Relaxed structures: P63/mmc InSe(0001) on P4/nmm LaSF(001)

6 cells of InSe(0001) on 5 of LaSF(001), with [11-20] along [100]; the film is strained by +0.3% and −3.5% in the plane and +1.1% along its normal. The learned potential PET-MAD placed the film on the substrate, for up to three pairs of terminations. DFT then relaxed up to 6 Å on each side of the interface, with the rest of the substrate held and the rest of the film rigid, and the same atoms of each slab alone.

The interface (30 F, 36 In, 30 La, 30 S and 36 Se atoms), relaxed in r2SCAN+rVV10:
162
Lattice="4.0386 0 0 0 20.1929 0 0 0 57.6" pbc="T T F"
S 2.022 0.001 6.558
S 2.022 4.04 6.558
S 2.022 8.078 6.558
S 2.022 12.117 6.558
S 2.022 16.156 6.558
La 0.004 2.014 7.454
La 0.004 6.053 7.454
La 0.004 10.092 7.454
La 0.004 14.13 7.454
La 0.004 18.169 7.454
F 2.022 2.016 9.069
F 0.006 4.034 9.071
F 2.022 6.054 9.069
F 0.006 8.072 9.071
F 2.022 10.093 9.069
F 0.006 12.111 9.071
F 2.022 14.131 9.069
F 0.006 16.15 9.071
F 2.022 18.17 9.069
F 0.006 20.188 9.071
La 2.022 -0.002 10.675
La 2.022 4.037 10.675
La 2.022 8.076 10.675
La 2.022 12.114 10.675
La 2.022 16.153 10.675
S 0 2.019 11.498
S 0 6.058 11.498
S 0 10.097 11.498
S 0 14.135 11.498
S 0 18.174 11.498
S 2.019 0 13.604
S 2.019 4.039 13.604
S 2.019 8.077 13.604
S 2.019 12.116 13.604
S 2.019 16.154 13.604
La 0 2.019 14.426
La 0 6.058 14.426
La 0 10.097 14.426
La 0 14.135 14.426
La 0 18.174 14.426
F 0 0 16.017
F 2.019 2.019 16.017
F 0 4.039 16.017
F 2.019 6.058 16.017
F 0 8.077 16.017
F 2.019 10.097 16.017
F 0 12.116 16.017
F 2.019 14.135 16.017
F 0 16.154 16.017
F 2.019 18.174 16.017
La 2.019 0 17.609
La 2.019 4.039 17.609
La 2.019 8.077 17.609
La 2.019 12.116 17.609
La 2.019 16.154 17.609
S 0 2.019 18.431
S 0 6.058 18.431
S 0 10.097 18.431
S 0 14.135 18.431
S 0 18.174 18.431
S 2.019 0 20.537
S 2.019 4.039 20.537
S 2.019 8.077 20.537
S 2.019 12.116 20.537
S 2.019 16.154 20.537
La 0.005 2.017 21.356
La 4.034 6.064 21.359
La 0.002 10.101 21.363
La 0.001 14.133 21.364
La 4.035 18.167 21.361
F 2.035 2.016 22.936
F 0 4.039 22.941
F 2.004 6.062 22.936
F 4.037 8.091 22.944
F 2.027 10.101 22.949
F 0.002 12.12 22.947
F 4.037 16.143 22.945
F 2.009 18.168 22.943
F 0.001 20.182 22.944
F 2.021 14.132 22.952
La 2.019 4.041 24.517
La 2.018 8.091 24.538
La 2.02 16.142 24.547
La 2.02 20.181 24.528
La 2.02 12.12 24.553
S 0.043 2.013 25.384
S 3.997 6.071 25.382
S 0.022 10.111 25.418
S 0.004 14.129 25.427
S 4.01 18.154 25.402
Se 2.931 8.885 28.607
Se 0.986 12.289 28.58
Se 2.931 15.716 28.588
Se 0.992 19.107 28.644
Se 2.927 2.24 28.671
Se 0.988 5.542 28.666
In 2.996 6.631 29.95
In 0.924 10.004 29.89
In 2.993 13.412 29.871
In 0.924 16.804 29.903
In 0.919 3.287 29.98
In 3 20.16 29.961
In 0.945 3.301 32.73
In 2.972 6.664 32.716
In 0.944 10.029 32.692
In 2.972 13.399 32.686
In 0.944 16.768 32.7
In 2.972 20.133 32.722
Se 2.968 2.216 34.004
Se 0.949 5.582 34.004
Se 2.968 8.947 34.004
Se 0.949 12.313 34.004
Se 2.968 15.678 34.004
Se 0.949 19.044 34.004
Se 0.954 3.298 37.152
Se 2.973 6.664 37.152
Se 0.954 10.029 37.152
Se 2.973 13.395 37.152
Se 0.954 16.76 37.152
Se 2.973 20.126 37.152
In 2.973 2.208 38.456
In 0.953 5.574 38.456
In 2.973 8.939 38.456
In 0.953 12.305 38.456
In 2.973 15.67 38.456
In 0.953 19.036 38.456
In 2.967 2.215 41.248
In 0.947 5.581 41.248
In 2.967 8.946 41.248
In 0.947 12.312 41.248
In 2.967 15.677 41.248
In 0.947 19.043 41.248
Se 0.948 3.305 42.55
Se 2.967 6.67 42.55
Se 0.948 10.036 42.55
Se 2.967 13.401 42.55
Se 0.948 16.767 42.55
Se 2.967 20.132 42.55
Se 2.969 2.225 45.699
Se 0.949 5.59 45.699
Se 2.969 8.956 45.699
Se 0.949 12.321 45.699
Se 2.969 15.687 45.699
Se 0.949 19.052 45.699
In 0.949 3.315 46.998
In 2.968 6.68 46.998
In 0.949 10.046 46.998
In 2.968 13.411 46.998
In 0.949 16.776 46.998
In 2.968 20.142 46.998
In 0.95 3.3 49.785
In 2.969 6.666 49.785
In 0.95 10.031 49.785
In 2.969 13.397 49.785
In 0.95 16.762 49.785
In 2.969 20.128 49.785
Se 2.969 2.215 51.085
Se 0.95 5.58 51.085
Se 2.969 8.946 51.085
Se 0.95 12.311 51.085
Se 2.969 15.677 51.085
Se 0.95 19.042 51.085

The strained slab of P63/mmc InSe(0001) alone (36 In and 36 Se atoms), relaxed in r2SCAN+rVV10:
72
Lattice="4.0386 0 0 0 20.1929 0 0 0 35.84" pbc="T T F"
Se 2.969 2.214 6.685
Se 0.95 5.58 6.685
Se 2.969 8.945 6.685
Se 0.95 12.311 6.685
Se 2.969 15.676 6.685
Se 0.95 19.042 6.685
In 0.951 3.301 7.988
In 2.97 6.667 7.988
In 0.951 10.032 7.988
In 2.97 13.398 7.988
In 0.951 16.763 7.988
In 2.97 20.129 7.988
In 0.941 3.303 10.776
In 2.96 6.668 10.776
In 0.941 10.033 10.776
In 2.96 13.399 10.776
In 0.941 16.764 10.776
In 2.96 20.13 10.776
Se 2.96 2.216 12.074
Se 0.941 5.582 12.074
Se 2.96 8.947 12.074
Se 0.941 12.313 12.074
Se 2.96 15.678 12.074
Se 0.941 19.044 12.074
Se 0.946 3.299 15.222
Se 2.965 6.664 15.222
Se 0.946 10.03 15.222
Se 2.965 13.395 15.222
Se 0.946 16.761 15.222
Se 2.965 20.126 15.222
In 2.965 2.208 16.526
In 0.946 5.574 16.526
In 2.965 8.939 16.526
In 0.946 12.305 16.526
In 2.965 15.67 16.526
In 0.946 19.036 16.526
In 2.959 2.216 19.318
In 0.939 5.581 19.318
In 2.959 8.947 19.318
In 0.939 12.312 19.318
In 2.959 15.678 19.318
In 0.939 19.043 19.318
Se 0.94 3.305 20.62
Se 2.959 6.67 20.62
Se 0.94 10.036 20.62
Se 2.959 13.401 20.62
Se 0.94 16.767 20.62
Se 2.959 20.132 20.62
Se 2.961 2.225 23.769
Se 0.941 5.59 23.769
Se 2.961 8.956 23.769
Se 0.941 12.321 23.769
Se 2.961 15.687 23.769
Se 0.941 19.052 23.769
In 0.941 3.315 25.069
In 2.961 6.68 25.069
In 0.941 10.046 25.069
In 2.961 13.411 25.069
In 0.941 16.777 25.069
In 2.961 20.142 25.069
In 0.942 3.3 27.855
In 2.962 6.666 27.855
In 0.942 10.031 27.855
In 2.962 13.397 27.855
In 0.942 16.762 27.855
In 2.962 20.128 27.855
Se 2.961 2.215 29.155
Se 0.942 5.581 29.155
Se 2.961 8.946 29.155
Se 0.942 12.312 29.155
Se 2.961 15.677 29.155
Se 0.942 19.043 29.155
